Relaxed structures: P63mc BeO(11-20) on I-42d CuPN2(101)

2 cells of BeO(11-20) on 2 of CuPN2(101), with [1-100] along [010]; the film is strained by +1.5% and −4.4% in the plane and +1.3% along its normal. The learned potential PET-MAD placed the film on the substrate, for up to three pairs of terminations. DFT then relaxed up to 6 Å on each side of the interface, with the rest of the substrate held and the rest of the film rigid, and the same atoms of each slab alone.

The interface (48 Be, 20 Cu, 40 N, 48 O and 20 P atoms), relaxed in r2SCAN+rVV10:
176
Lattice="4.45 0 0 0 8.8651 0 0 0 50.4" pbc="T T F"
Cu 0.013 6.995 7.191
N 1.547 8.017 7.304
Cu 0.218 0.445 8.008
N 1.122 2.101 8.613
P 4.418 3.327 8.616
N 3.306 6.464 8.64
P 2.208 7.699 8.711
N 3.008 0.247 9.249
N 0.755 4.657 9.301
P 2.24 1.656 9.69
P 0.005 6.029 9.715
N 3.362 2.832 9.955
N 1.129 7.242 9.958
Cu 2.23 4.378 10.593
Cu 0.007 8.808 10.646
N 1.469 1.325 11.163
N 3.678 5.767 11.183
Cu 4.431 2.68 11.629
Cu 2.224 7.136 11.644
N 1.111 4.273 12.438
N 3.335 8.707 12.443
P 2.218 1.048 12.582
P 4.445 5.477 12.588
N 2.961 2.434 13.083
N 0.736 6.867 13.083
P 2.225 3.821 13.564
P 0 8.254 13.564
N 1.113 0.587 13.719
N 3.337 5.02 13.719
Cu 0 2.164 14.526
Cu 2.225 6.596 14.526
N 1.489 3.551 15.007
N 3.714 7.983 15.007
Cu 2.225 0.506 15.488
Cu 0 4.938 15.488
N 3.337 2.082 16.295
N 1.113 6.515 16.295
P 2.225 3.28 16.451
P 0 7.713 16.451
N 0.736 0.235 16.932
N 2.961 4.668 16.932
P 0 1.623 17.413
P 2.225 6.055 17.413
N 1.113 2.821 17.568
N 3.337 7.253 17.568
Cu 0 4.397 18.375
Cu 2.225 8.83 18.375
N 3.714 1.352 18.856
N 1.489 5.785 18.856
Cu 2.225 2.74 19.337
Cu 0 7.172 19.337
N 3.337 4.316 20.144
N 1.113 8.749 20.144
P 0 1.082 20.299
P 2.225 5.514 20.299
N 0.736 2.469 20.78
N 2.961 6.902 20.78
P 4.443 3.858 21.279
P 2.217 8.284 21.273
N 3.34 0.625 21.435
N 1.115 5.055 21.427
Cu 2.215 2.22 22.225
Cu 4.449 6.61 22.236
N 3.701 3.586 22.716
N 1.466 8.001 22.69
Cu 4.441 0.569 23.232
Cu 2.198 4.957 23.233
N 1.135 2.091 23.911
N 3.351 6.526 23.92
P 2.232 7.74 24.147
P 0.011 3.275 24.184
N 2.986 0.241 24.578
N 0.761 4.667 24.681
P 4.414 6.104 25.149
P 2.212 1.586 25.186
N 1.101 7.288 25.223
N 3.367 2.77 25.267
Cu 2.472 4.388 25.921
N 3.681 5.863 26.553
Cu 1.96 6.647 26.818
Be 4.223 6.312 28.212
O 1.258 1.249 28.349
O 4.213 3.453 28.343
O 4.214 7.901 28.326
O 1.265 5.678 28.37
Be 4.356 1.942 28.502
Be 1.097 4.146 28.544
Be 1.089 8.612 28.529
Be 2.005 1.821 29.642
Be 3.462 4.056 29.636
O 3.497 5.705 29.626
Be 3.476 8.46 29.627
O 3.502 1.272 29.668
O 1.968 3.489 29.677
Be 1.999 6.267 29.678
O 1.969 7.923 29.67
O 1.278 1.276 31.038
Be 4.216 1.83 31.048
O 4.19 3.494 31.034
O 1.276 5.704 31.036
Be 4.213 6.262 31.005
O 4.192 7.923 31.03
Be 1.25 4.045 31.061
Be 1.25 8.48 31.053
O 3.499 1.272 32.394
Be 1.991 1.827 32.394
O 1.972 3.488 32.397
Be 3.481 4.05 32.391
O 3.5 5.708 32.382
Be 1.99 6.26 32.393
O 1.97 7.92 32.394
Be 3.481 8.473 32.388
O 1.274 1.273 33.751
Be 4.216 1.829 33.751
O 4.193 3.489 33.751
Be 1.256 4.045 33.752
O 1.274 5.705 33.751
Be 4.216 6.262 33.751
O 4.193 7.922 33.751
Be 1.256 8.477 33.752
O 3.499 1.273 35.113
Be 1.991 1.829 35.113
O 1.968 3.489 35.113
Be 3.481 4.045 35.113
O 3.499 5.705 35.113
Be 1.991 6.262 35.113
O 1.968 7.922 35.113
Be 3.481 8.477 35.113
O 1.274 1.273 36.475
Be 4.216 1.829 36.475
O 4.193 3.489 36.475
Be 1.256 4.045 36.475
O 1.274 5.705 36.475
Be 4.216 6.262 36.475
O 4.193 7.922 36.475
Be 1.256 8.477 36.475
O 3.499 1.273 37.836
Be 1.991 1.829 37.837
O 1.968 3.489 37.837
Be 3.481 4.045 37.837
O 3.499 5.705 37.836
Be 1.991 6.262 37.837
O 1.968 7.922 37.837
Be 3.481 8.477 37.837
O 1.274 1.273 39.198
Be 4.216 1.829 39.198
O 4.193 3.489 39.199
Be 1.256 4.045 39.199
O 1.274 5.705 39.198
Be 4.216 6.262 39.198
O 4.193 7.922 39.199
Be 1.256 8.477 39.199
Be 1.994 1.832 40.538
Be 3.474 4.049 40.537
Be 1.994 6.264 40.538
Be 3.474 8.482 40.537
O 3.503 1.274 40.554
O 1.965 3.49 40.555
O 3.503 5.707 40.554
O 1.965 7.922 40.555
O 1.276 1.272 41.918
Be 4.228 1.826 41.95
O 4.19 3.489 41.918
Be 1.239 4.042 41.95
O 1.276 5.705 41.918
Be 4.228 6.259 41.95
O 4.19 7.922 41.918
Be 1.239 8.475 41.95
Be 2.142 1.952 43.069
Be 3.327 4.167 43.07
Be 2.142 6.384 43.069
Be 3.327 8.6 43.07
O 3.481 1.242 43.252
O 1.986 3.458 43.25
O 3.481 5.675 43.252
O 1.986 7.891 43.25

The strained slab of P63mc BeO(11-20) alone (48 Be and 48 O atoms), relaxed in r2SCAN+rVV10:
96
Lattice="4.45 0 0 0 8.8651 0 0 0 28" pbc="T T F"
O 1.266 1.229 6.532
O 4.224 3.445 6.532
O 1.266 5.661 6.532
O 4.224 7.878 6.532
Be 4.375 1.939 6.708
Be 1.115 4.155 6.708
Be 4.375 6.371 6.708
Be 1.115 8.587 6.708
Be 2.013 1.813 7.829
Be 3.478 4.029 7.829
Be 2.013 6.246 7.829
Be 3.478 8.462 7.829
O 3.513 1.263 7.867
O 1.978 3.479 7.867
O 3.513 5.696 7.867
O 1.978 7.912 7.867
O 1.289 1.265 9.234
Be 4.227 1.82 9.249
O 4.202 3.481 9.235
Be 1.263 4.036 9.249
O 1.289 5.698 9.234
Be 4.227 6.252 9.249
O 4.202 7.914 9.235
Be 1.263 8.469 9.249
O 3.51 1.262 10.595
Be 2 1.818 10.591
O 1.981 3.479 10.596
Be 3.491 4.034 10.591
O 3.51 5.695 10.595
Be 2 6.25 10.591
O 1.981 7.911 10.596
Be 3.491 8.467 10.591
O 1.285 1.262 11.951
Be 4.227 1.819 11.952
O 4.204 3.479 11.952
Be 1.267 4.034 11.952
O 1.285 5.695 11.951
Be 4.227 6.251 11.952
O 4.204 7.911 11.952
Be 1.267 8.467 11.952
O 3.51 1.262 13.313
Be 2.002 1.819 13.313
O 1.979 3.479 13.314
Be 3.492 4.034 13.314
O 3.51 5.695 13.313
Be 2.002 6.251 13.313
O 1.979 7.911 13.314
Be 3.492 8.467 13.314
O 1.285 1.262 14.675
Be 4.227 1.819 14.675
O 4.204 3.479 14.676
Be 1.267 4.034 14.676
O 1.285 5.695 14.675
Be 4.227 6.251 14.675
O 4.204 7.911 14.676
Be 1.267 8.467 14.676
O 3.51 1.262 16.037
Be 2.002 1.819 16.037
O 1.979 3.479 16.038
Be 3.492 4.034 16.038
O 3.51 5.695 16.037
Be 2.002 6.251 16.037
O 1.979 7.911 16.038
Be 3.492 8.467 16.038
O 1.285 1.262 17.399
Be 4.227 1.819 17.399
O 4.204 3.479 17.4
Be 1.267 4.034 17.4
O 1.285 5.695 17.399
Be 4.227 6.251 17.399
O 4.204 7.911 17.4
Be 1.267 8.467 17.4
Be 2.005 1.821 18.738
Be 3.485 4.039 18.738
Be 2.005 6.254 18.738
Be 3.485 8.471 18.738
O 3.514 1.264 18.755
O 1.976 3.479 18.755
O 3.514 5.696 18.755
O 1.976 7.911 18.755
O 1.287 1.262 20.118
O 4.201 3.479 20.118
O 1.287 5.694 20.118
O 4.201 7.911 20.118
Be 4.239 1.816 20.15
Be 1.25 4.032 20.15
Be 4.239 6.248 20.15
Be 1.25 8.464 20.15
Be 2.153 1.941 21.269
Be 3.338 4.157 21.271
Be 2.153 6.374 21.269
Be 3.338 8.589 21.271
O 3.493 1.231 21.453
O 1.997 3.448 21.451
O 3.493 5.664 21.453
O 1.997 7.88 21.451
